Relaxed surfaces of Li2TeS3 (P21/c)

Miller indices refer to the conventional cell with roughly a = 5.3 Å, b = 11.3 Å, c = 7.8 Å, beta = 91.0°. A slab's termination, or an adsorbate's site, needn't be the most stable one. Unless it was free, the lattice is the bulk crystal's, which may come from another functional.

A (100) slab (16 Li, 24 S and 8 Te atoms), relaxed in r2SCAN:
48
Lattice="7.8902 0 0 0 11.5479 0 0 0 22.6351" pbc="T T F"
S 2.82 2.831 7.175
S 6.765 2.943 7.175
S 6.794 6.585 7.312
S 2.848 10.737 7.312
Te 1.35 0.995 7.382
Te 5.295 4.779 7.382
S 2.697 6.984 7.426
S 6.642 10.338 7.426
Li 4.823 1.057 7.473
Li 0.878 4.716 7.473
Li 5.032 8.309 7.673
Li 1.087 9.013 7.673
S 0.961 1.114 9.731
S 4.906 4.66 9.731
Li 6.691 2.639 9.849
Li 2.746 3.135 9.849
Te 2.492 6.788 9.773
Te 6.437 10.534 9.773
S 4.948 0.824 9.978
S 1.003 4.95 9.978
Li 6.856 6.735 10.024
Li 2.911 10.587 10.024
S 0.949 8.591 10.149
S 4.894 8.731 10.149
S 2.996 2.817 12.486
S 6.941 2.957 12.486
Li 4.979 0.961 12.611
Li 1.034 4.813 12.611
S 6.888 6.597 12.657
S 2.942 10.724 12.657
Li 5.145 8.413 12.786
Li 1.199 8.909 12.786
Te 1.453 1.014 12.862
Te 5.398 4.76 12.862
S 2.984 6.888 12.904
S 6.929 10.434 12.904
Li 6.803 2.535 14.962
Li 2.858 3.239 14.962
S 1.248 1.21 15.209
S 5.193 4.564 15.209
Li 7.012 6.831 15.162
Li 3.067 10.49 15.162
S 5.042 0.811 15.323
S 1.097 4.963 15.323
Te 2.595 6.769 15.253
Te 6.54 10.553 15.253
S 1.126 8.605 15.46
S 5.071 8.717 15.46

A (011) slab (16 Li, 24 S and 8 Te atoms), relaxed in r2SCAN:
48
Lattice="5.4371 0 0 0.2249 13.9842 0 0 0 26.7773" pbc="T T F"
S 3.848 4.12 7.202
Te 1.525 4.212 7.506
S 1.221 6.531 7.827
Li 4.04 6.641 7.79
S 3.971 9.244 8.355
Te 1.62 9.567 8.622
S 1.482 11.89 8.817
Li 4.264 11.882 8.981
S 4.008 0.562 9.265
Li 1.238 0.925 9.52
S 1.308 3.389 9.718
Li 4.094 3.374 9.721
Li 1.305 6.18 10.431
S 4.072 6.019 10.53
Li 4.135 8.52 10.916
S 1.35 8.865 10.886
Li 1.438 11.52 11.523
S 4.194 11.642 11.496
Te 3.858 0.025 11.565
S 1.477 0.298 11.897
S 4.189 2.97 12.525
Li 1.418 2.812 12.813
Te 3.963 5.322 12.782
S 1.594 5.454 13.147
S 4.068 8.53 13.63
Te 1.699 8.663 13.995
Li 4.244 11.172 13.964
S 1.473 11.014 14.252
S 4.185 13.686 14.88
Te 1.804 13.959 15.212
S 1.468 2.342 15.281
Li 4.224 2.464 15.255
S 4.312 5.119 15.891
Li 1.527 5.464 15.862
S 1.59 7.965 16.248
Li 4.357 7.804 16.346
Li 1.568 10.611 17.056
S 4.354 10.595 17.059
Li 4.424 13.059 17.258
S 1.654 13.422 17.513
Li 1.398 2.103 17.796
S 4.18 2.094 17.96
Te 4.042 4.417 18.155
S 1.691 4.74 18.422
Li 1.622 7.343 18.988
S 4.44 7.453 18.95
Te 4.137 9.772 19.272
S 1.814 9.865 19.576

A (001) slab (16 Li, 24 S and 8 Te atoms), relaxed in r2SCAN:
48
Lattice="5.4371 0 0 0 11.5479 0 0 0 28.0867" pbc="T T F"
S 3.908 2.803 7.082
S 3.867 6.556 7.103
S 3.74 10.45 7.245
Li 1.103 2.683 7.523
Li 1.102 6.698 7.609
Te 1.431 10.527 7.562
Te 3.788 4.665 8.508
Li 3.902 8.37 8.865
Li 3.969 0.937 8.971
S 1.381 4.638 8.977
S 1.198 0.786 9.06
S 1.108 8.711 9.078
S 4.079 2.825 11.057
S 3.954 10.709 11.127
S 3.839 6.896 11.164
Li 1.205 10.582 11.185
Li 1.313 3.145 11.261
Te 1.478 6.793 11.554
Te 3.862 1.013 12.582
Li 4.016 8.917 12.889
S 1.484 1.125 12.956
Li 4.121 4.781 12.967
S 1.359 4.945 13.011
S 1.238 8.606 13.074
S 4.199 2.942 15.012
S 4.078 6.603 15.076
Li 1.316 6.767 15.119
S 3.953 10.423 15.13
Li 1.421 2.631 15.198
Te 1.575 10.534 15.505
Te 3.959 4.754 16.533
Li 4.124 8.403 16.826
Li 4.232 0.966 16.901
S 1.598 4.652 16.923
S 1.483 0.839 16.96
S 1.358 8.723 17.029
S 4.329 2.836 19.009
S 4.239 10.762 19.027
S 4.056 6.909 19.109
Li 1.468 10.611 19.116
Li 1.535 3.178 19.221
Te 1.649 6.882 19.579
Te 4.006 1.021 20.524
Li 4.335 4.85 20.477
Li 4.334 8.865 20.564
S 1.697 1.098 20.841
S 1.57 4.992 20.984
S 1.529 8.745 21.005

A (10-1) slab (24 Li, 36 S and 12 Te atoms), relaxed in r2SCAN:
72
Lattice="9.7089 0 0 0 11.5479 0 0 0 28.8094" pbc="T T F"
S 6.809 2.787 7.449
S 6.9 6.576 7.525
S 6.187 10.428 7.512
Te 5.647 4.689 8.109
Li 5.1 1.085 8.502
Li 5.305 8.231 8.484
S 3.242 2.856 9.406
Te 7.505 10.525 9.397
S 3.313 10.78 9.527
S 3.195 6.988 9.648
Li 7.719 2.758 9.751
Li 7.697 6.669 9.854
Te 2.108 1.038 10.39
S 6.276 4.657 10.457
S 6.573 0.779 10.632
Li 1.818 4.748 10.612
S 6.57 8.75 10.718
Li 2.079 9.048 10.753
S 9.609 2.982 11.477
S 9.621 6.566 11.554
Li 4.572 3.139 11.689
Te 4.326 6.807 11.709
S 0.053 10.351 11.818
Li 4.832 10.622 11.761
S 3.078 1.156 12.575
Te 8.511 4.762 12.62
Li 8.093 0.91 12.705
S 3.184 4.991 12.721
Li 8.3 8.405 12.725
S 3.288 8.62 12.901
S 6.34 2.834 13.774
Li 1.373 2.621 13.898
Te 1.104 10.532 13.937
Li 1.586 6.765 13.98
S 6.411 10.727 13.95
S 6.42 6.893 14.096
S 9.631 4.655 14.713
Li 4.756 4.783 14.829
S 9.639 0.821 14.859
Te 5.238 1.016 14.872
Li 4.969 8.927 14.912
S 0.002 8.714 15.035
S 3.053 2.928 15.908
Li 7.751 3.143 16.084
S 3.157 6.557 16.088
Li 7.958 10.638 16.105
Te 7.539 6.786 16.19
S 3.263 10.392 16.234
Li 1.509 0.926 17.049
S 6.289 1.197 16.992
Te 2.016 4.74 17.1
Li 1.77 8.409 17.12
S 6.429 4.982 17.255
S 6.441 8.566 17.332
Li 4.262 2.5 18.057
S 9.48 2.798 18.091
Li 4.524 6.799 18.197
S 9.477 10.769 18.177
S 0.066 6.891 18.353
Te 4.234 10.509 18.419
Li 8.353 4.879 18.956
Li 8.332 8.79 19.058
S 3.146 4.559 19.161
S 3.029 0.767 19.283
Te 8.546 1.023 19.413
S 3.1 8.692 19.403
Li 1.037 3.317 20.326
Li 1.242 10.463 20.307
Te 0.695 6.859 20.701
S 0.155 1.12 21.297
S 9.15 4.972 21.285
S 9.241 8.761 21.361
